Relaxed structures from a DFT study of tBuNH2 adsorbed on Si(100)-(2×1), with one Cl on each dimer atom

They can include metastable forms and reference structures, such as a clean host or a free molecule. Learned potentials proposed many of the starting structures, and made any amorphous part.

A slab (C4Cl8H27NSi56), relaxed in r2SCAN+rVV10 with the first 32 atoms held:
96
Lattice="10.8715 0 0 0 10.8715 0 0 0 32" pbc="T T F"
H 0.805 0.805 5.004
H 6.24 0.804 5
H 1.913 1.913 5.004
H 7.35 1.914 5
H 3.523 3.523 5.004
H 8.958 3.522 5
H 4.63 4.63 5.004
H 10.068 4.632 5
H 0.804 6.24 5
H 6.241 6.241 5.004
H 7.348 7.348 5.004
H 1.914 7.35 5
H 3.522 8.958 5
H 8.959 8.959 5.004
H 4.632 10.068 5
H 10.066 10.066 5.004
Si 0 0 5.927
Si 5.436 0 5.927
Si 2.718 2.718 5.927
Si 8.154 2.718 5.927
Si 0 5.436 5.927
Si 5.436 5.436 5.927
Si 2.718 8.154 5.927
Si 8.154 8.154 5.927
Si 4.077 1.359 7.286
Si 9.513 1.359 7.286
Si 1.359 4.077 7.286
Si 6.795 4.077 7.286
Si 4.077 6.795 7.286
Si 9.513 6.795 7.286
Si 1.359 9.513 7.286
Si 6.795 9.513 7.286
Si 8.132 0.022 8.643
Si 5.458 2.696 8.643
Si 10.85 2.74 8.643
Si 8.175 5.414 8.643
Si 2.696 5.458 8.642
Si 0.021 8.133 8.643
Si 5.415 8.176 8.643
Si 2.74 10.85 8.643
Si 1.359 1.359 9.922
Si 4.078 4.078 9.921
Si 6.796 6.796 9.923
Si 9.512 9.513 9.923
Si 6.796 1.36 10.078
Si 9.512 4.077 10.077
Si 1.359 6.796 10.077
Si 4.078 9.514 10.077
Si -0.001 0.001 11.245
Si 2.719 2.719 11.241
Si 5.437 5.436 11.244
Si 8.154 8.155 11.246
Si 5.438 0.001 11.474
Si 8.154 2.719 11.476
Si 10.87 5.437 11.473
Si 2.718 8.155 11.472
Si 9.58 1.295 12.728
Si 4.012 1.427 12.721
Si 1.423 4.01 12.72
Si 6.731 4.145 12.727
Si 4.146 6.734 12.721
Si 9.447 6.861 12.727
Si 6.861 9.448 12.727
Si 1.295 9.581 12.724
Si 2.221 0.504 13.937
Si 0.508 2.213 13.939
Si 4.933 3.223 13.937
Si 3.223 4.933 13.924
Si 7.648 5.944 13.942
Si 5.937 7.654 13.944
Si 10.371 8.659 13.936
Si 8.658 10.369 13.941
Cl 0.015 2.712 15.876
Cl 5.418 2.735 15.877
Cl 2.713 5.428 15.863
Cl 8.144 5.448 15.879
Cl 0.002 8.156 15.875
Cl 5.418 8.155 15.87
Cl 2.742 10.86 15.858
Cl 8.161 10.86 15.877
H 2.781 8.017 17.299
N 2.814 8.588 18.139
H 1.951 9.124 18.145
H 4.173 6.283 18.362
H 1.628 6.124 18.529
H 5.021 7.588 19.201
C 4.161 6.917 19.252
C 2.867 7.722 19.329
C 1.664 6.775 19.406
H 0.731 7.344 19.444
H 4.269 6.272 20.126
H 1.708 6.14 20.295
H 3.74 9.312 20.504
C 2.887 8.634 20.552
H 1.976 9.236 20.599
H 2.951 8.05 21.471

A slab (C4Cl8H27NSi56), relaxed in r2SCAN+rVV10 with the first 32 atoms held:
96
Lattice="10.8715 0 0 0 10.8715 0 0 0 32" pbc="T T F"
H 0.805 0.805 5.004
H 6.24 0.804 5
H 1.913 1.913 5.004
H 7.35 1.914 5
H 3.523 3.523 5.004
H 8.958 3.522 5
H 4.63 4.63 5.004
H 10.068 4.632 5
H 0.804 6.24 5
H 6.241 6.241 5.004
H 7.348 7.348 5.004
H 1.914 7.35 5
H 3.522 8.958 5
H 8.959 8.959 5.004
H 4.632 10.068 5
H 10.066 10.066 5.004
Si 0 0 5.927
Si 5.436 0 5.927
Si 2.718 2.718 5.927
Si 8.154 2.718 5.927
Si 0 5.436 5.927
Si 5.436 5.436 5.927
Si 2.718 8.154 5.927
Si 8.154 8.154 5.927
Si 4.077 1.359 7.286
Si 9.513 1.359 7.286
Si 1.359 4.077 7.286
Si 6.795 4.077 7.286
Si 4.077 6.795 7.286
Si 9.513 6.795 7.286
Si 1.359 9.513 7.286
Si 6.795 9.513 7.286
Si 8.132 0.022 8.643
Si 5.458 2.696 8.643
Si 10.85 2.74 8.643
Si 8.175 5.415 8.642
Si 2.697 5.458 8.643
Si 0.022 8.132 8.642
Si 5.414 8.175 8.643
Si 2.74 10.85 8.643
Si 1.359 1.358 9.922
Si 4.078 4.077 9.923
Si 6.794 6.795 9.922
Si 9.512 9.511 9.922
Si 6.794 1.359 10.077
Si 9.513 4.078 10.076
Si 1.36 6.796 10.077
Si 4.077 9.512 10.077
Si 2.719 2.717 11.244
Si 5.437 5.435 11.247
Si 8.152 8.153 11.244
Si 0.002 10.869 11.243
Si 5.435 -0.001 11.474
Si 8.153 2.72 11.472
Si 10.87 5.439 11.473
Si 2.718 8.154 11.476
Si 9.576 1.292 12.718
Si 4.012 1.424 12.726
Si 1.425 4.014 12.72
Si 6.733 4.144 12.729
Si 4.144 6.731 12.727
Si 9.446 6.863 12.725
Si 6.86 9.447 12.725
Si 1.293 9.577 12.729
Si 2.213 0.505 13.938
Si 0.502 2.214 13.923
Si 4.935 3.22 13.938
Si 3.224 4.929 13.934
Si 7.655 5.94 13.946
Si 5.941 7.649 13.941
Si 10.366 8.659 13.942
Si 8.657 10.37 13.936
Cl 2.696 0.019 15.88
Cl 8.158 0.002 15.868
Cl 5.425 2.73 15.877
Cl 10.864 2.712 15.86
Cl 2.723 5.403 15.878
Cl 8.161 5.457 15.881
Cl 5.438 8.148 15.874
Cl 10.822 8.151 15.88
H 0.138 5.386 17.366
N 0.149 5.906 18.24
H 1.033 6.408 18.254
H 1.27 3.392 18.449
H 9.596 3.636 18.354
C 9.645 4.216 19.28
H 8.809 4.917 19.287
C 1.268 3.982 19.369
H 2.22 4.517 19.428
C 0.096 4.971 19.377
H 9.531 3.521 20.115
H 1.216 3.291 20.214
C 0.132 5.805 20.653
H 1.063 6.375 20.715
H 10.171 6.51 20.668
H 0.07 5.167 21.536

A slab (C4Cl8H27NSi56), relaxed in r2SCAN+rVV10 with the first 32 atoms held:
96
Lattice="10.8715 0 0 0 10.8715 0 0 0 32" pbc="T T F"
H 0.805 0.805 5.004
H 6.24 0.804 5
H 1.913 1.913 5.004
H 7.35 1.914 5
H 3.523 3.523 5.004
H 8.958 3.522 5
H 4.63 4.63 5.004
H 10.068 4.632 5
H 0.804 6.24 5
H 6.241 6.241 5.004
H 7.348 7.348 5.004
H 1.914 7.35 5
H 3.522 8.958 5
H 8.959 8.959 5.004
H 4.632 10.068 5
H 10.066 10.066 5.004
Si 0 0 5.927
Si 5.436 0 5.927
Si 2.718 2.718 5.927
Si 8.154 2.718 5.927
Si 0 5.436 5.927
Si 5.436 5.436 5.927
Si 2.718 8.154 5.927
Si 8.154 8.154 5.927
Si 4.077 1.359 7.286
Si 9.513 1.359 7.286
Si 1.359 4.077 7.286
Si 6.795 4.077 7.286
Si 4.077 6.795 7.286
Si 9.513 6.795 7.286
Si 1.359 9.513 7.286
Si 6.795 9.513 7.286
Si 8.132 0.022 8.643
Si 5.458 2.696 8.643
Si 10.85 2.74 8.643
Si 8.176 5.414 8.643
Si 2.696 5.458 8.643
Si 0.022 8.133 8.643
Si 5.415 8.175 8.643
Si 2.74 10.849 8.642
Si 1.359 1.357 9.921
Si 4.078 4.077 9.921
Si 6.796 6.795 9.923
Si 9.512 9.512 9.923
Si 6.795 1.359 10.077
Si 9.512 4.077 10.077
Si 1.36 6.795 10.077
Si 4.078 9.513 10.077
Si -0.001 0 11.245
Si 2.719 2.716 11.241
Si 5.437 5.436 11.243
Si 8.154 8.154 11.246
Si 5.438 -0.001 11.475
Si 8.154 2.717 11.475
Si 10.87 5.437 11.472
Si 2.718 8.155 11.474
Si 9.578 1.293 12.726
Si 4.012 1.424 12.724
Si 1.423 4.009 12.717
Si 6.731 4.143 12.725
Si 4.146 6.733 12.722
Si 9.448 6.861 12.727
Si 6.861 9.446 12.728
Si 1.293 9.579 12.726
Si 2.215 0.505 13.937
Si 0.504 2.216 13.937
Si 4.933 3.222 13.936
Si 3.222 4.931 13.921
Si 7.652 5.939 13.94
Si 5.941 7.649 13.944
Si 10.369 8.657 13.942
Si 8.657 10.368 13.941
Cl 2.712 0.008 15.87
Cl 0.01 2.716 15.872
Cl 5.419 2.736 15.877
Cl 2.705 5.424 15.858
Cl 8.148 5.442 15.874
Cl 5.449 8.127 15.882
Cl 10.87 8.161 15.877
Cl 8.157 10.865 15.875
H 2.696 8.126 17.448
H 4.209 6.312 18.059
H 3.683 9.214 18.433
H 1.704 6.029 18.502
C 2.843 8.517 18.458
H 1.94 9.063 18.741
N 4.356 6.712 18.98
C 3.128 7.382 19.437
C 1.923 6.434 19.493
H 4.577 5.936 19.597
H 1.026 6.947 19.851
H 2.123 5.596 20.164
C 3.405 7.944 20.828
H 4.266 8.612 20.8
H 2.541 8.496 21.204
H 3.62 7.138 21.535

A slab (C4Cl8H27NSi56), relaxed in r2SCAN+rVV10 with the first 32 atoms held:
96
Lattice="10.8715 0 0 0 10.8715 0 0 0 32" pbc="T T F"
H 0.805 0.805 5.004
H 6.24 0.804 5
H 1.913 1.913 5.004
H 7.35 1.914 5
H 3.523 3.523 5.004
H 8.958 3.522 5
H 4.63 4.63 5.004
H 10.068 4.632 5
H 0.804 6.24 5
H 6.241 6.241 5.004
H 7.348 7.348 5.004
H 1.914 7.35 5
H 3.522 8.958 5
H 8.959 8.959 5.004
H 4.632 10.068 5
H 10.066 10.066 5.004
Si 0 0 5.927
Si 5.436 0 5.927
Si 2.718 2.718 5.927
Si 8.154 2.718 5.927
Si 0 5.436 5.927
Si 5.436 5.436 5.927
Si 2.718 8.154 5.927
Si 8.154 8.154 5.927
Si 4.077 1.359 7.286
Si 9.513 1.359 7.286
Si 1.359 4.077 7.286
Si 6.795 4.077 7.286
Si 4.077 6.795 7.286
Si 9.513 6.795 7.286
Si 1.359 9.513 7.286
Si 6.795 9.513 7.286
Si 8.132 0.022 8.642
Si 5.458 2.696 8.642
Si 10.851 2.739 8.643
Si 8.176 5.414 8.643
Si 2.696 5.458 8.642
Si 0.022 8.132 8.643
Si 5.414 8.176 8.643
Si 2.74 10.85 8.643
Si 1.36 1.359 9.924
Si 4.077 4.076 9.921
Si 6.795 6.795 9.922
Si 9.514 9.514 9.922
Si 6.796 1.359 10.076
Si 9.513 4.076 10.077
Si 1.359 6.794 10.076
Si 4.077 9.513 10.077
Si -0.001 0.001 11.246
Si 2.72 2.718 11.245
Si 5.434 5.436 11.243
Si 8.154 8.155 11.242
Si 5.436 0.002 11.473
Si 8.156 2.716 11.474
Si 0.002 5.434 11.473
Si 2.717 8.153 11.473
Si 9.581 1.295 12.729
Si 4.013 1.425 12.726
Si 1.425 4.008 12.726
Si 6.727 4.139 12.721
Si 4.139 6.728 12.724
Si 9.45 6.861 12.721
Si 6.861 9.449 12.722
Si 1.294 9.577 12.725
Si 2.216 0.502 13.937
Si 0.506 2.214 13.946
Si 4.932 3.222 13.94
Si 3.219 4.932 13.941
Si 7.645 5.944 13.921
Si 5.936 7.653 13.932
Si 10.367 8.657 13.938
Si 8.656 10.368 13.938
Cl 2.717 0.001 15.869
Cl 0.041 2.708 15.885
Cl 5.436 2.73 15.875
Cl 2.723 5.427 15.876
Cl 8.124 5.456 15.87
Cl 5.449 8.14 15.872
Cl 10.859 8.155 15.875
Cl 8.158 10.867 15.871
H 8.094 2.857 17.513
H 9.776 4.626 17.915
H 9.158 1.698 18.317
C 8.378 2.442 18.484
H 7.417 4.997 18.742
N 10.059 4.155 18.769
H 7.501 1.947 18.907
C 8.885 3.541 19.414
H 10.443 4.875 19.374
C 7.766 4.556 19.679
H 6.909 4.088 20.169
H 8.125 5.364 20.322
H 10.159 2.217 20.552
C 9.357 2.934 20.732
H 8.536 2.426 21.241
H 9.737 3.711 21.401

A slab (C4Cl8H27NSi56), relaxed in r2SCAN+rVV10 with the first 32 atoms held:
96
Lattice="10.8715 0 0 0 10.8715 0 0 0 32" pbc="T T F"
H 0.805 0.805 5.004
H 6.24 0.804 5
H 1.913 1.913 5.004
H 7.35 1.914 5
H 3.523 3.523 5.004
H 8.958 3.522 5
H 4.63 4.63 5.004
H 10.068 4.632 5
H 0.804 6.24 5
H 6.241 6.241 5.004
H 7.348 7.348 5.004
H 1.914 7.35 5
H 3.522 8.958 5
H 8.959 8.959 5.004
H 4.632 10.068 5
H 10.066 10.066 5.004
Si 0 0 5.927
Si 5.436 0 5.927
Si 2.718 2.718 5.927
Si 8.154 2.718 5.927
Si 0 5.436 5.927
Si 5.436 5.436 5.927
Si 2.718 8.154 5.927
Si 8.154 8.154 5.927
Si 4.077 1.359 7.286
Si 9.513 1.359 7.286
Si 1.359 4.077 7.286
Si 6.795 4.077 7.286
Si 4.077 6.795 7.286
Si 9.513 6.795 7.286
Si 1.359 9.513 7.286
Si 6.795 9.513 7.286
Si 8.136 0.019 8.641
Si 5.444 2.704 8.642
Si 10.856 2.737 8.645
Si 8.187 5.41 8.642
Si 2.698 5.453 8.642
Si 0.024 8.123 8.637
Si 5.418 8.174 8.641
Si 2.728 10.865 8.652
Si 4.041 4.053 9.939
Si 6.811 6.797 9.913
Si 9.514 9.496 9.912
Si 1.368 1.391 9.955
Si 6.798 1.374 10.058
Si 9.542 4.089 10.082
Si 1.343 6.769 10.073
Si 4.07 9.511 10.066
Si 5.449 5.413 11.2
Si 0 10.86 11.222
Si 2.63 2.808 11.339
Si 8.18 8.13 11.253
Si 5.424 0.025 11.436
Si 2.701 8.133 11.447
Si 8.172 2.727 11.452
Si 0.013 5.431 11.527
Si 9.576 1.283 12.693
Si 3.996 1.448 12.674
Si 6.758 4.163 12.7
Si 4.145 6.696 12.66
Si 6.859 9.475 12.651
Si 1.299 9.566 12.705
Si 9.469 6.857 12.798
Si 1.341 4.098 13.015
Si 5.916 7.688 13.825
Si 2.247 0.479 13.906
Si 5.021 3.163 13.914
Si 7.609 5.982 13.946
Si 10.361 8.711 13.944
Si 8.627 10.372 13.904
Si 0.49 2.111 13.971
Si 3.34 4.917 13.998
Cl 0.099 5.336 14.865
H 1.97 6.002 15.526
N 2.982 5.787 15.648
H 3.486 6.68 15.648
Cl 5.721 2.407 15.711
Cl 5.29 8.276 15.738
Cl 2.796 0.01 15.85
Cl 10.666 2.121 15.924
Cl 10.869 8.489 15.942
Cl 8.041 10.71 15.854
Cl 7.835 5.559 15.957
H 3.13 3.137 16.386
H 5.219 4.749 16.738
H 1.52 3.793 16.753
C 2.565 3.794 17.051
C 3.12 5.202 17.064
C 4.582 5.245 17.467
H 4.936 6.268 17.594
H 1.226 6.069 17.683
H 2.623 7.144 17.907
C 2.281 6.107 17.962
H 2.635 3.368 18.053
H 4.701 4.721 18.416
H 2.377 5.774 18.995
